Relaxed structures: TaCo2B4

Films of TaCo2B4 with (001) faces were cut to different thicknesses. Each has the bulk's composition, and bare surfaces. Indices refer to the conventional cell of the ordered crystal (Immm). The in-plane lattice was held at the bulk's, and all atoms relaxed.

TaCo2B4 (Immm), relaxed in r2SCAN+rVV10:
{"group": "Immm", "cell": {"a": 3.023, "b": 3.113, "c": 12.357}, "sites": [["B", "4i", 0, 0, 0.4245], ["B", "4j", 0, 0.5, 0.1522], ["Co", "4j", 0, 0.5, 0.3135], ["Ta", "2a", 0, 0, 0]]}

The (001) surface of TaCo2B4 (Immm), 6.2 Å film, relaxed in r2SCAN:
7
Lattice="3.1198 0 0 0 3.0271 0 0 0 17.6025" pbc="T T F"
Co 1.56 0 6.571
B 0 1.514 6.894
B 0 0 7.837
Ta 1.56 1.514 8.801
B 0 0 9.766
B 0 1.514 10.708
Co 1.56 0 11.032

The (001) surface of TaCo2B4 (Immm), 6.2 Å film, relaxed in PBEsol:
7
Lattice="3.1054 0 0 0 3.0206 0 0 0 17.6025" pbc="T T F"
Co 1.553 0 6.569
B 0 1.51 6.896
B 0 0 7.845
Ta 1.553 1.51 8.801
B 0 0 9.758
B 0 1.51 10.706
Co 1.553 0 11.033

The (001) surface of TaCo2B4 (Immm), 6.2 Å film, relaxed in r2SCAN+rVV10:
7
Lattice="3.1132 0 0 0 3.0227 0 0 0 17.6025" pbc="T T F"
Co 1.557 0 6.57
B 0 1.511 6.892
B 0 0 7.839
Ta 1.557 1.511 8.801
B 0 0 9.764
B 0 1.511 10.71
Co 1.557 0 11.032

The (001) surface of TaCo2B4 (Immm), 12.4 Å film, relaxed in r2SCAN:
14
Lattice="3.1198 0 0 0 3.0271 0 0 0 23.7809" pbc="T T F"
Co 1.56 0 6.572
B 0 1.514 6.884
B 0 0 7.834
Ta 1.56 1.514 8.792
B 0 0 9.733
B 0 1.514 10.675
Co 1.56 0 11.108
Co 0 1.514 12.673
B 1.56 0 13.106
B 1.56 1.514 14.048
Ta 0 0 14.989
B 1.56 1.514 15.947
B 1.56 0 16.897
Co 0 1.514 17.209

The (001) surface of TaCo2B4 (Immm), 12.4 Å film, relaxed in PBEsol:
14
Lattice="3.1054 0 0 0 3.0206 0 0 0 23.7809" pbc="T T F"
Co 1.553 0 6.575
B 0 1.51 6.89
B 0 0 7.845
Ta 1.553 1.51 8.796
B 0 0 9.734
B 0 1.51 10.678
Co 1.553 0 11.105
Co 0 1.51 12.675
B 1.553 0 13.103
B 1.553 1.51 14.047
Ta 0 0 14.985
B 1.553 1.51 15.936
B 1.553 0 16.891
Co 0 1.51 17.206

The (001) surface of TaCo2B4 (Immm), 12.4 Å film, relaxed in r2SCAN+rVV10:
14
Lattice="3.1132 0 0 0 3.0227 0 0 0 23.7809" pbc="T T F"
Co 1.557 0 6.575
B 0 1.511 6.885
B 0 0 7.839
Ta 1.557 1.511 8.796
B 0 0 9.735
B 0 1.511 10.678
Co 1.557 0 11.109
Co 0 1.511 12.672
B 1.557 0 13.103
B 1.557 1.511 14.046
Ta 0 0 14.985
B 1.557 1.511 15.942
B 1.557 0 16.896
Co 0 1.511 17.206

The (001) surface of TaCo2B4 (Immm), 18.5 Å film, relaxed in r2SCAN:
21
Lattice="3.1198 0 0 0 3.0271 0 0 0 29.9593" pbc="T T F"
Co 1.56 0 6.568
B 0 1.514 6.88
B 0 0 7.831
Ta 1.56 1.514 8.789
B 0 0 9.729
B 0 1.514 10.671
Co 1.56 0 11.105
Co 0 1.514 12.673
B 1.56 0 13.097
B 1.56 1.514 14.045
Ta 0 0 14.98
B 1.56 1.514 15.915
B 1.56 0 16.863
Co 0 1.514 17.286
Co 1.56 0 18.854
B 0 1.514 19.289
B 0 0 20.231
Ta 1.56 1.514 21.17
B 0 0 22.129
B 0 1.514 23.08
Co 1.56 0 23.391

The (001) surface of TaCo2B4 (Immm), 18.5 Å film, relaxed in PBEsol:
21
Lattice="3.1054 0 0 0 3.0206 0 0 0 29.9593" pbc="T T F"
Co 1.553 0 6.575
B 0 1.51 6.89
B 0 0 7.846
Ta 1.553 1.51 8.798
B 0 0 9.734
B 0 1.51 10.678
Co 1.553 0 11.106
Co 0 1.51 12.679
B 1.553 0 13.098
B 1.553 1.51 14.047
Ta 0 0 14.98
B 1.553 1.51 15.912
B 1.553 0 16.861
Co 0 1.51 17.28
Co 1.553 0 18.853
B 0 1.51 19.282
B 0 0 20.226
Ta 1.553 1.51 21.162
B 0 0 22.114
B 0 1.51 23.069
Co 1.553 0 23.384

The (001) surface of TaCo2B4 (Immm), 18.5 Å film, relaxed in r2SCAN+rVV10:
21
Lattice="3.1132 0 0 0 3.0227 0 0 0 29.9593" pbc="T T F"
Co 1.557 0 6.575
B 0 1.511 6.885
B 0 0 7.839
Ta 1.557 1.511 8.797
B 0 0 9.734
B 0 1.511 10.677
Co 1.557 0 11.11
Co 0 1.511 12.676
B 1.557 0 13.097
B 1.557 1.511 14.046
Ta 0 0 14.98
B 1.557 1.511 15.913
B 1.557 0 16.862
Co 0 1.511 17.284
Co 1.557 0 18.85
B 0 1.511 19.282
B 0 0 20.225
Ta 1.557 1.511 21.163
B 0 0 22.12
B 0 1.511 23.074
Co 1.557 0 23.385
